Relaxed structures from a DFT study of the Ni adatom on Al-terminated CsCl-type NiAl(111)

They can include metastable forms and reference structures, such as a clean host or a free molecule. Learned potentials proposed many of the starting structures, and made any amorphous part.

A slab (Al54Ni46), relaxed in r2SCAN with the first 45 atoms held:
100
Lattice="12.1499 0 0 6.075 10.5221 0 0 0 23" pbc="T T F"
Al 0 0 6.5
Al 4.05 0 6.5
Al 8.1 0 6.5
Al 2.025 3.507 6.5
Al 6.075 3.507 6.5
Al 10.125 3.507 6.5
Al 4.05 7.015 6.5
Al 8.1 7.015 6.5
Al 12.15 7.015 6.5
Ni 2.025 1.169 7.327
Ni 6.075 1.169 7.327
Ni 10.125 1.169 7.327
Ni 4.05 4.676 7.327
Ni 8.1 4.676 7.327
Ni 12.15 4.676 7.327
Ni 6.075 8.184 7.327
Ni 10.125 8.184 7.327
Ni 14.175 8.184 7.327
Al 4.05 2.338 8.153
Al 8.1 2.338 8.153
Al 12.15 2.338 8.153
Al 6.075 5.846 8.153
Al 10.125 5.846 8.153
Al 14.175 5.846 8.153
Al 8.1 9.353 8.153
Al 12.15 9.353 8.153
Al 16.2 9.353 8.153
Ni 0 0 8.98
Ni 4.05 0 8.98
Ni 8.1 0 8.98
Ni 2.025 3.507 8.98
Ni 6.075 3.507 8.98
Ni 10.125 3.507 8.98
Ni 4.05 7.015 8.98
Ni 8.1 7.015 8.98
Ni 12.15 7.015 8.98
Al 2.025 1.169 9.807
Al 6.075 1.169 9.807
Al 10.125 1.169 9.807
Al 4.05 4.676 9.807
Al 8.1 4.676 9.807
Al 12.15 4.676 9.807
Al 6.075 8.184 9.807
Al 10.125 8.184 9.807
Al 14.175 8.184 9.807
Ni 4.05 2.338 10.604
Ni 10.125 5.846 10.635
Ni 16.2 9.353 10.644
Ni 8.1 2.337 10.66
Ni 12.15 2.337 10.66
Ni 6.074 5.846 10.66
Ni 14.176 5.846 10.66
Ni 8.099 9.354 10.66
Ni 12.151 9.354 10.66
Al 4.05 0.001 11.469
Al 2.026 3.507 11.469
Al 6.074 3.507 11.469
Al 10.125 3.512 11.466
Al 8.104 7.012 11.466
Al 12.146 7.012 11.466
Al 16.2 7.025 11.461
Al 14.184 10.517 11.461
Al 18.216 10.517 11.461
Ni 1.996 1.153 12.306
Ni 6.103 1.153 12.306
Ni 10.125 1.173 12.3
Ni 4.05 4.709 12.306
Ni 8.087 4.669 12.305
Ni 12.163 4.669 12.305
Ni 6.078 8.182 12.3
Ni 10.125 8.199 12.305
Ni 14.172 8.182 12.3
Al 4.05 2.338 13.014
Al 8.095 2.339 13.205
Al 12.155 2.339 13.205
Al 6.073 5.841 13.206
Al 10.125 5.846 13.178
Al 14.177 5.841 13.206
Al 8.103 9.357 13.205
Al 12.147 9.357 13.205
Al 16.2 9.353 13.193
Ni 0.004 0.002 13.876
Ni 4.05 0.018 13.908
Ni 8.096 0.002 13.876
Ni 2.04 3.499 13.908
Ni 6.059 3.498 13.908
Ni 10.125 3.503 13.882
Ni 4.05 7.011 13.876
Ni 8.097 7.017 13.882
Ni 12.153 7.017 13.882
Al 10.125 1.155 14.728
Al 8.117 4.686 14.723
Al 12.133 4.686 14.723
Al 6.063 8.191 14.728
Al 10.125 8.164 14.723
Al 14.187 8.191 14.728
Al 2.015 1.163 14.787
Al 6.085 1.163 14.787
Al 4.05 4.688 14.787
Ni 4.05 2.338 15.271

A slab (Al54Ni46), relaxed in r2SCAN with the first 45 atoms held:
100
Lattice="12.1499 0 0 6.075 10.5221 0 0 0 23" pbc="T T F"
Al 0 0 6.5
Al 4.05 0 6.5
Al 8.1 0 6.5
Al 2.025 3.507 6.5
Al 6.075 3.507 6.5
Al 10.125 3.507 6.5
Al 4.05 7.015 6.5
Al 8.1 7.015 6.5
Al 12.15 7.015 6.5
Ni 2.025 1.169 7.327
Ni 6.075 1.169 7.327
Ni 10.125 1.169 7.327
Ni 4.05 4.676 7.327
Ni 8.1 4.676 7.327
Ni 12.15 4.676 7.327
Ni 6.075 8.184 7.327
Ni 10.125 8.184 7.327
Ni 14.175 8.184 7.327
Al 4.05 2.338 8.153
Al 8.1 2.338 8.153
Al 12.15 2.338 8.153
Al 6.075 5.846 8.153
Al 10.125 5.846 8.153
Al 14.175 5.846 8.153
Al 8.1 9.353 8.153
Al 12.15 9.353 8.153
Al 16.2 9.353 8.153
Ni 0 0 8.98
Ni 4.05 0 8.98
Ni 8.1 0 8.98
Ni 2.025 3.507 8.98
Ni 6.075 3.507 8.98
Ni 10.125 3.507 8.98
Ni 4.05 7.015 8.98
Ni 8.1 7.015 8.98
Ni 12.15 7.015 8.98
Al 2.025 1.169 9.807
Al 6.075 1.169 9.807
Al 10.125 1.169 9.807
Al 4.05 4.676 9.807
Al 8.1 4.676 9.807
Al 12.15 4.676 9.807
Al 6.075 8.184 9.807
Al 10.125 8.184 9.807
Al 14.175 8.184 9.807
Ni 4.05 2.351 10.64
Ni 8.089 9.347 10.64
Ni 12.161 9.347 10.64
Ni 8.1 2.338 10.659
Ni 12.15 2.338 10.659
Ni 6.078 5.844 10.661
Ni 10.125 5.846 10.658
Ni 14.172 5.844 10.661
Ni 16.2 9.356 10.661
Al 4.05 0 11.392
Al 0.001 0.004 11.467
Al 8.099 0.004 11.467
Al 2.022 3.505 11.467
Al 6.077 3.505 11.467
Al 10.125 3.507 11.47
Al 4.05 7.015 11.46
Al 8.104 7.014 11.467
Al 12.146 7.014 11.467
Ni 2.022 1.171 12.332
Ni 6.078 1.171 12.332
Ni 10.125 1.17 12.301
Ni 4.05 4.688 12.292
Ni 8.1 4.676 12.301
Ni 12.149 4.676 12.301
Ni 6.065 8.178 12.292
Ni 10.125 8.18 12.333
Ni 14.185 8.178 12.292
Al 8.094 2.335 13.214
Al 12.156 2.335 13.214
Al 4.05 2.354 13.155
Al 6.079 5.843 13.21
Al 14.171 5.843 13.21
Al 10.125 5.852 13.214
Al 8.086 9.345 13.156
Al 12.164 9.345 13.156
Al 16.2 9.358 13.21
Ni 4.05 0 13.718
Ni 0.014 0.001 13.883
Ni 8.086 0.001 13.883
Ni 2.031 3.495 13.883
Ni 6.069 3.495 13.883
Ni 10.125 3.507 13.885
Ni 4.05 7.015 13.873
Ni 8.107 7.027 13.883
Ni 12.142 7.027 13.883
Al 10.125 1.161 14.728
Al 4.05 4.667 14.724
Al 8.093 4.681 14.728
Al 12.156 4.681 14.728
Al 6.083 8.188 14.724
Al 14.167 8.188 14.724
Al 2.074 1.141 14.802
Al 6.026 1.141 14.802
Al 10.125 8.24 14.802
Ni 4.05 -0.001 15.93
